Relaxed crystal structures

Cs2LiAlH6 (P-3m1), relaxed in r2SCAN:
{"group": "P-3m1", "cell": {"a": 6.174, "c": 4.92}, "sites": [["Cs", "2d", "1/3", "2/3", 0.2461], ["Li", "1a", 0, 0, 0], ["Al", "1b", 0, 0, 0.5], ["H", "6i", 0.1311, 0.8689, 0.7174]]}

Na2MnAlH6 (Fm-3m), relaxed in r2SCAN:
{"group": "Fm-3m", "cell": {"a": 7.372}, "sites": [["Na", "8c", 0.25, 0.25, 0.25], ["Mn", "4b", 0.5, 0.5, 0.5], ["Al", "4a", 0, 0, 0], ["H", "24e", 0.2411, 0, 0]]}

CsInH2 (Cmcm), no spin, relaxed in r2SCAN:
{"group": "Cmcm", "cell": {"a": 6.161, "b": 13.355, "c": 5.169}, "sites": [["Cs", "4c", 0, 0.3525, 0.25], ["In", "4c", 0, 0.0481, 0.25], ["H", "8g", 0.2238, 0.1385, 0.25]]}

Cs2InAlH6 (Cmcm), relaxed in r2SCAN:
{"group": "Cmcm", "cell": {"a": 6.056, "b": 28.867, "c": 5.282}, "sites": [["Cs", "4c", 0, 0.1744, 0.25], ["Cs", "4c", 0, 0.4389, 0.25], ["In", "4c", 0, 0.0229, 0.25], ["Al", "4c", 0, 0.3074, 0.25], ["H", "8g", 0.2295, 0.0641, 0.25], ["H", "8g", 0.216, 0.3415, 0.25], ["H", "8f", 0, 0.2759, 0.5028]]}

Cs2InAlH6 (C2/m), relaxed in r2SCAN:
{"group": "C2/m", "cell": {"a": 28.322, "b": 6.173, "c": 5.193, "beta": 100.09}, "sites": [["Cs", "4i", 0.0641, 0, 0.311], ["Cs", "4i", 0.3233, 0, 0.0532], ["In", "4i", 0.4763, 0, 0.2274], ["Al", "4i", 0.199, 0, 0.5068], ["H", "4i", 0.2101, 0, 0.8257], ["H", "4i", 0.248, 0, 0.3888], ["H", "8j", 0.0664, 0.2747, 0.8137], ["H", "8j", 0.1655, 0.2106, 0.4129]]}

Cs2TlAlH6 (C2/m), no spin, relaxed in r2SCAN:
{"group": "C2/m", "cell": {"a": 28.422, "b": 6.117, "c": 5.292, "beta": 100.24}, "sites": [["Cs", "4i", 0.064, 0, 0.3109], ["Cs", "4i", 0.3226, 0, 0.0532], ["Tl", "4i", 0.4765, 0, 0.2276], ["Al", "4i", 0.1988, 0, 0.5025], ["H", "4i", 0.2115, 0, 0.8152], ["H", "4i", 0.2466, 0, 0.3772], ["H", "8j", 0.0678, 0.2699, 0.815], ["H", "8j", 0.1652, 0.213, 0.4138]]}

Cs2GaAlH6 (C2/m), relaxed in r2SCAN:
{"group": "C2/m", "cell": {"a": 27.475, "b": 6.221, "c": 4.826, "beta": 98.77}, "sites": [["Cs", "4i", 0.0607, 0, 0.3022], ["Cs", "4i", 0.3274, 0, 0.0522], ["Ga", "4i", 0.4794, 0, 0.2323], ["Al", "4i", 0.1979, 0, 0.524], ["H", "4i", 0.2045, 0, 0.8658], ["H", "4i", 0.2511, 0, 0.4236], ["H", "8j", 0.0599, 0.2975, 0.8023], ["H", "8j", 0.164, 0.2074, 0.4172]]}

Cs2AlH2(BH4) (Cmcm), no spin, relaxed in r2SCAN:
{"group": "Cmcm", "cell": {"a": 5.811, "b": 27.652, "c": 4.932}, "sites": [["Cs", "4c", 0, 0.1798, 0.25], ["Cs", "4c", 0, 0.436, 0.25], ["Al", "4c", 0, 0.023, 0.25], ["B", "4c", 0, 0.3091, 0.25], ["H", "8g", 0.2179, 0.0621, 0.25], ["H", "8g", 0.1723, 0.3349, 0.25], ["H", "8f", 0, 0.284, 0.4548]]}

Cs2AlH2(BH4) (Cmcm), relaxed in r2SCAN:
{"group": "Cmcm", "cell": {"a": 5.808, "b": 27.612, "c": 4.934}, "sites": [["Cs", "4c", 0, 0.0638, 0.25], ["Cs", "4c", 0, 0.3203, 0.25], ["Al", "4c", 0, 0.477, 0.25], ["B", "4c", 0, 0.1908, 0.25], ["H", "8f", 0, 0.2159, 0.0453], ["H", "8g", 0.1723, 0.1649, 0.25], ["H", "8g", 0.2181, 0.4379, 0.25]]}
